Relaxed surfaces of Y6GaSSe4 (C2/m)

Miller indices refer to the conventional cell with roughly a = 7.0 Å, b = 12.2 Å, c = 7.0 Å, beta = 109.5°. A slab's termination, or an adsorbate's site, needn't be the most stable one. Unless it was free, the lattice is the bulk crystal's, which may come from another functional.

A (10-1) slab (4 Ga, 4 S, 16 Se and 24 Y atoms), relaxed in r2SCAN+rVV10:
48
Lattice="8.0844 0 0 0 12.2386 0 0 0 23.974" pbc="T T F"
Se 2.048 2.038 7.53
Se 6.039 2.058 7.496
Ga 2.009 6.119 7.546
Se 2.048 10.201 7.53
Se 6.039 10.18 7.496
S 6.069 6.119 7.749
Y 0.01 0 7.85
Y 0.014 4.16 7.838
Y 4.027 4.183 7.825
Y 0.014 8.078 7.838
Y 4.027 8.056 7.825
Y 4.038 0 7.987
Y 2.027 1.931 10.515
Y 6.054 1.93 10.515
Y 2.018 6.119 10.537
Y 2.027 10.308 10.515
Y 6.054 10.309 10.515
Ga 8.081 0 10.567
Se 4.045 4.036 10.586
Se 8.08 4.049 10.597
Y 6.068 6.119 10.6
Se 4.045 8.202 10.586
Se 8.08 8.19 10.597
S 4.041 0 10.663
S 2.017 6.119 13.311
Y 4.04 0 13.437
Y 8.074 0 13.374
Se 2.012 2.083 13.388
Se 6.062 2.07 13.377
Ga 6.061 6.119 13.407
Se 2.012 10.156 13.388
Se 6.062 10.168 13.377
Y 0.004 4.19 13.459
Y 4.031 4.189 13.459
Y 0.004 8.049 13.459
Y 4.031 8.05 13.459
Y 2.02 6.119 15.987
Y 2.03 1.936 16.149
Y 6.044 1.959 16.136
Y 6.047 6.119 16.124
Y 2.03 10.302 16.149
Y 6.044 10.28 16.136
S 8.073 0 16.225
Ga 4.048 0 16.428
Se 4.01 4.082 16.444
Se 4.01 8.157 16.444
Se 0.019 4.061 16.478
Se 0.019 8.178 16.478

A (131) slab (4 Ga, 4 S, 16 Se and 24 Y atoms), relaxed in r2SCAN+rVV10:
48
Lattice="9.0756 0 0 3.6099 10.8888 0 0 0 24.0784" pbc="T T F"
Se 6.415 0.935 7.612
Se 4.627 4.509 7.56
Se 8.194 6.316 7.588
Ga 2.772 8.159 7.566
Se 6.416 9.975 7.569
S 0.922 2.724 7.735
Y 3.62 1.827 7.933
Y 7.36 3.607 7.944
Y 1.892 5.47 7.872
Y 5.434 7.275 7.945
Y 9.192 9.045 7.875
Y 3.665 10.841 7.917
Y 2.824 8.134 10.454
Ga 3.673 1.808 10.64
Y 1.021 2.694 10.584
Y 4.571 4.519 10.576
Se 1.821 5.449 10.638
Y 8.14 6.37 10.618
S 5.488 7.254 10.622
Se 9.129 9.057 10.643
Y 6.385 9.99 10.588
Se 0.008 0.003 10.718
Y 6.325 0.924 10.665
Se 7.342 3.615 10.664
Se 0.966 2.704 13.441
Se 4.52 4.538 13.415
Ga 8.189 6.345 13.439
Y 5.537 7.229 13.414
Se 2.779 8.15 13.361
Se 6.343 9.985 13.436
S 6.373 0.899 13.456
Y 3.722 1.783 13.46
Y 7.291 3.634 13.502
Y 10.841 5.459 13.494
Y 9.087 9.052 13.491
Y 9.038 0.019 13.625
Y 6.428 0.878 16.133
Y 4.502 4.546 16.134
Y 8.241 6.326 16.145
Y 0.894 2.683 16.206
Y 2.732 8.201 16.161
Y 6.28 9.997 16.203
S 1.864 5.429 16.343
Se 3.668 1.837 16.49
Se 7.235 3.644 16.518
Se 5.447 7.218 16.467
Se 9.055 9.067 16.51
Ga 3.625 10.883 16.513
